Relaxed structures from a DFT study of the 180° domain wall on (11-20) in wurtzite Al0.875B0.125N

They can include metastable forms and reference structures, such as a clean host or a free molecule. Learned potentials proposed many of the starting structures, and made any amorphous part.

The alloy with the wall at one place (105 Al, 15 B and 120 N atoms), relaxed in r2SCAN+rVV10:
240
Lattice="9.7488 0 0 0 10.5319 0 0.0056 2.6685 22.8777" pbc="T T T"
N 7.569 8.071 0.62
N 5.093 4.459 0.737
Al 2.286 4.626 0.732
B 4.549 2.924 0.797
N 7.666 2.945 0.788
Al 9.524 2.883 0.837
N 0.383 4.637 0.817
Al 7.019 4.642 0.761
N 2.658 8.153 0.799
Al 4.604 8.188 0.808
Al 9.443 8.208 0.832
Al 2.138 9.918 0.837
N 5.209 9.917 0.801
Al 7.115 9.87 0.754
N 2.906 2.907 0.873
N 0.211 10.009 0.939
N 5.136 2.129 2.124
Al 7.041 2.018 2.23
Al 4.611 0.311 2.261
N 0.267 1.778 2.308
Al 2.168 1.973 2.312
Al 4.608 5.505 2.273
N 7.591 5.513 2.283
N 2.747 5.57 2.256
Al 9.46 5.555 2.293
N 5.2 7.287 2.336
Al 7.083 7.283 2.255
B 9.419 10.74 2.256
N 2.767 10.756 2.337
N 7.802 10.788 2.252
Al 2.106 7.301 2.36
N 0.217 7.382 2.447
N 0.164 9.824 3.648
B 9.469 8.205 3.74
Al 9.443 2.834 3.793
N 2.719 2.936 3.817
Al 4.595 2.921 3.79
N 7.563 2.873 3.816
N 0.277 4.619 3.787
Al 2.147 4.711 3.79
Al 7.026 4.661 3.837
N 7.827 8.148 3.796
Al 2.067 9.868 3.814
N 5.252 9.95 3.78
Al 7.154 9.912 3.785
N 5.142 4.707 3.886
Al 4.579 8.203 3.861
N 2.701 8.101 3.954
N 0.44 7.44 5.141
B 2.157 7.348 5.231
N 0.259 1.998 5.339
Al 2.136 2.033 5.326
N 7.616 5.569 5.348
Al 9.517 5.625 5.273
N 2.632 5.79 5.282
Al 7.063 7.34 5.344
Al 4.594 10.749 5.34
Al 9.452 10.749 5.285
N 2.715 10.801 5.292
N 5.145 2.021 5.378
Al 7.022 2.014 5.381
Al 4.529 5.685 5.382
N 7.581 10.775 5.369
N 5.162 7.447 5.477
N 2.855 8.095 6.642
B 4.504 8.137 6.74
N 2.708 2.968 6.819
N 0.301 4.716 6.82
Al 2.166 4.757 6.808
Al 9.534 8.168 6.784
N 0.331 9.926 6.831
Al 2.207 9.881 6.813
N 7.546 2.936 6.927
Al 9.444 2.94 6.857
Al 4.568 2.989 6.882
Al 6.985 4.72 6.896
N 7.665 8.144 6.884
N 5.062 9.706 6.889
Al 6.98 9.86 6.884
N 5.066 4.815 6.97
B 4.494 5.614 8.211
N 5.028 7.171 8.227
N 2.929 5.565 8.317
N 0.382 7.297 8.325
Al 2.277 7.314 8.285
Al 2.169 2.047 8.35
N 0.291 2.06 8.388
N 7.606 5.523 8.434
Al 9.472 5.555 8.374
Al 6.959 7.268 8.379
N 2.717 10.801 8.36
Al 4.572 10.787 8.426
N 7.556 10.822 8.373
Al 9.46 10.815 8.359
Al 6.981 2.056 8.511
N 5.073 2.154 8.52
B 4.458 3.132 9.543
N 5.047 4.544 9.708
N 2.975 2.947 9.813
Al 9.444 2.898 9.949
Al 6.954 4.573 9.912
N 0.371 4.651 9.864
Al 2.261 4.694 9.85
Al 4.605 8.126 9.863
N 2.739 8.182 9.868
N 7.586 8.18 9.926
Al 9.483 8.173 9.871
N 5.185 9.926 9.938
N 0.276 9.954 9.916
Al 2.167 9.95 9.932
Al 7.049 9.983 9.962
N 7.55 2.804 10.122
N 0.47 2.048 11.397
Al 2.346 2.075 11.392
Al 4.614 5.394 11.393
N 2.765 5.536 11.411
N 7.61 5.498 11.396
Al 9.494 5.519 11.407
N 5.19 7.191 11.398
N 0.289 7.296 11.426
Al 2.165 7.292 11.414
N 2.829 10.836 11.442
Al 7.057 7.259 11.486
Al 4.71 10.913 11.49
Al 9.473 10.869 11.464
N 7.565 10.973 11.494
B 6.938 2.095 11.58
N 5.377 2.119 11.726
N 7.648 2.824 12.789
N 3.005 2.936 12.881
B 4.7 2.911 12.924
Al 9.533 2.898 12.873
N 0.347 4.634 12.918
Al 2.263 4.641 12.943
Al 7.083 4.59 12.909
Al 4.639 8.139 12.915
N 2.736 8.161 12.925
N 5.178 4.461 12.962
Al 9.478 8.2 12.964
N 0.358 9.943 12.957
Al 2.285 9.923 12.977
N 5.147 9.886 12.975
Al 7.038 9.907 12.976
N 7.585 8.104 13.091
N 4.818 2.127 14.395
Al 2.954 2.012 14.51
Al 7.712 1.996 14.469
N 9.643 2.021 14.501
Al 0.379 5.573 14.518
N 2.276 5.607 14.548
Al 5.322 5.569 14.524
N 7.249 5.739 14.463
B 7.796 7.285 14.523
N 4.709 7.292 14.573
N 9.455 7.289 14.584
Al 2.854 7.352 14.584
Al 0.485 10.822 14.585
N 7.12 10.819 14.562
Al 5.223 10.855 14.571
N 2.435 10.727 14.718
N 7.205 8.074 15.84
Al 0.449 2.908 16.018
N 2.334 2.911 16.022
Al 5.331 2.889 16.001
N 7.191 2.949 15.98
Al 2.891 4.689 16.026
Al 7.754 4.726 15.989
N 9.615 4.665 16.037
Al 0.434 8.224 16.038
Al 5.313 8.233 16.043
Al 7.699 9.885 16
N 9.545 9.945 16.039
N 4.763 4.678 16.072
N 2.362 8.399 16.083
B 2.932 9.966 16.105
N 4.629 10.025 16.198
N 2.346 10.68 17.422
Al 0.441 5.577 17.546
N 2.325 5.621 17.535
Al 7.701 7.315 17.507
B 5.311 10.748 17.534
Al 0.456 10.777 17.534
N 6.941 10.758 17.522
N 4.812 12.335 17.539
Al 2.921 12.478 17.514
Al 7.695 12.524 17.511
N 9.594 12.532 17.545
N 7.185 5.545 17.553
Al 5.325 5.598 17.603
N 9.595 7.338 17.568
Al 2.926 7.388 17.615
N 4.815 7.433 17.699
N 4.865 9.873 18.931
N 2.323 2.917 19.035
B 5.319 8.236 18.98
N 6.929 8.178 19.032
Al 2.963 9.887 19.031
N 9.525 9.929 19.045
Al 0.436 2.908 19.063
Al 5.316 2.851 19.051
N 7.188 2.876 19.075
N 4.745 4.641 19.096
Al 2.881 4.723 19.064
Al 7.746 4.678 19.089
N 9.64 4.687 19.088
Al 0.45 8.195 19.094
Al 7.619 9.916 19.081
N 2.335 8.123 19.232
N 4.609 7.461 20.389
B 2.921 7.383 20.511
N 2.262 10.813 20.526
Al 0.495 5.637 20.577
N 7.11 5.63 20.586
Al 5.237 5.66 20.594
N 2.404 5.786 20.578
N 9.516 7.334 20.568
Al 7.664 7.4 20.581
Al 0.373 10.797 20.583
Al 5.355 10.772 20.6
Al 7.754 12.529 20.629
Al 2.867 12.574 20.596
N 4.743 12.554 20.613
N 9.615 12.573 20.62
N 7.241 10.714 20.777
N 2.356 8.093 21.887
Al 5.218 8.218 22.016
Al 2.822 9.893 22.031
Al 0.384 2.989 22.118
N 2.295 2.984 22.099
Al 5.295 3.022 22.101
N 7.192 2.981 22.071
Al 7.734 4.724 22.058
N 9.653 4.734 22.065
Al 2.894 4.754 22.097
Al 0.407 8.184 22.053
N 7.167 8.414 22.104
N 4.671 9.942 22.088
B 7.777 9.915 22.097
N 9.473 9.908 22.099
N 4.777 4.82 22.241
